Relaxed structures: Ge/In0.75Al0.25P on GaAs(110)

Each layer is strained to the substrate's lattice, and an alloy is one quasirandom cell.

A superlattice of the two layers (Al8Ge64In24P32), relaxed in r2SCAN:
128
Lattice="7.9917 0 0 0 11.302 0 0 0 32.5813" pbc="T T T"
Ge 3.97 0.049 0.944
Ge 1.997 9.892 0.876
Ge 0.028 0.053 0.999
Ge 2.008 4.355 1.029
Ge 5.986 4.387 0.994
Ge 0.018 5.764 0.959
Ge 3.98 5.772 0.996
Ge 5.996 9.991 1.005
Ge 0.008 1.558 2.947
Ge 3.989 1.56 2.909
Ge 0.004 7.232 2.938
Ge 1.997 2.976 3.021
Ge 5.996 2.976 2.98
Ge 3.992 7.247 2.958
Ge 1.995 8.649 2.975
Ge 5.997 8.64 3.018
Ge 3.998 0.156 4.935
Ge 3.998 5.797 4.943
Ge 7.989 5.795 4.936
Ge 7.99 0.158 4.96
Ge 1.999 4.387 5.006
Ge 5.993 4.375 4.986
Ge 1.996 10.049 4.977
Ge 5.995 10.045 5.006
Ge 3.995 1.565 6.948
Ge 3.997 7.213 6.947
Ge 7.99 7.213 6.943
Ge 0 1.569 6.96
Ge 1.999 2.98 6.999
Ge 5.993 2.979 6.992
Ge 1.998 8.629 6.974
Ge 5.993 8.628 6.994
Ge 0 0.152 8.952
Ge 3.995 0.152 8.951
Ge 1.999 4.394 8.994
Ge 5.992 4.394 8.99
Ge 0 5.807 8.952
Ge 3.995 5.808 8.952
Ge 1.997 10.038 8.983
Ge 5.993 10.041 8.992
Ge 0 1.569 10.942
Ge 3.995 7.217 10.949
Ge 3.994 1.565 10.952
Ge 1.998 2.98 10.993
Ge 5.992 2.98 10.994
Ge 7.991 7.216 10.952
Ge 1.997 8.629 10.995
Ge 5.993 8.629 10.995
Ge -0.001 0.162 12.931
Ge 3.995 5.814 12.945
Ge 3.994 0.159 12.952
Ge 1.997 4.407 12.991
Ge 5.992 4.406 12.997
Ge -0.001 5.814 12.953
Ge 1.995 10.056 12.999
Ge 5.995 10.059 12.99
Ge -0.001 1.521 14.94
Ge 1.996 2.913 14.939
Ge 5.994 8.576 14.946
Ge 3.994 1.521 14.97
Ge 5.993 2.913 14.951
Ge 3.996 7.188 14.953
Ge 7.988 7.177 14.972
Ge 1.995 8.573 14.968
P 2.002 4.066 16.97
P 5.987 4.053 16.995
In 3.998 5.598 17.004
In 7.987 5.596 17.043
P 2 9.708 17.029
P 5.989 9.711 16.991
In -0.001 11.248 17
In 3.994 11.263 17.058
In 2.018 2.723 19.133
In 5.973 8.308 19.121
P 0.003 1.25 19.162
In 5.967 2.718 19.175
P 3.994 6.781 19.239
In 2.017 8.314 19.179
P 3.983 1.166 19.303
P 0 6.825 19.266
P 1.996 4.249 21.166
P 5.994 4.281 21.199
Al 0.015 5.549 21.236
Al 3.98 5.54 21.23
P 5.896 9.801 21.156
In 0.025 11.139 21.232
Al 3.978 11.134 21.247
P 2.101 9.709 21.309
P 3.998 1.175 23.181
In 2.022 2.724 23.189
In 5.971 2.73 23.204
P 0.099 6.916 23.173
P 3.898 6.888 23.178
Al 2.015 8.301 23.22
In 5.98 8.315 23.19
P -0.001 1.267 23.28
P 2.003 9.574 25.229
P 2.011 4.041 25.325
P 5.985 4.07 25.327
In 0.017 5.551 25.34
In 3.983 5.557 25.342
P 5.993 9.658 25.323
In 0.024 11.134 25.347
In 3.976 11.143 25.348
In 2.015 8.326 27.441
In 5.979 8.316 27.449
P 0.01 1.235 27.454
In 2.019 2.72 27.456
In 5.971 2.714 27.458
P 0.004 6.831 27.545
P 3.994 6.801 27.546
P 3.982 1.152 27.55
P 1.997 4.24 29.472
P 5.995 4.263 29.477
Al 0.014 5.534 29.517
Al 3.983 5.526 29.529
P 5.896 9.801 29.468
In 0.02 11.142 29.549
Al 3.98 11.131 29.52
P 2.099 9.711 29.562
P 3.996 1.2 31.465
In 5.963 2.793 31.541
P 0.087 6.931 31.47
P 3.91 6.902 31.5
Al 2.015 8.34 31.492
In 5.98 8.385 31.55
P 0 1.3 31.607
In 2.029 2.792 31.552
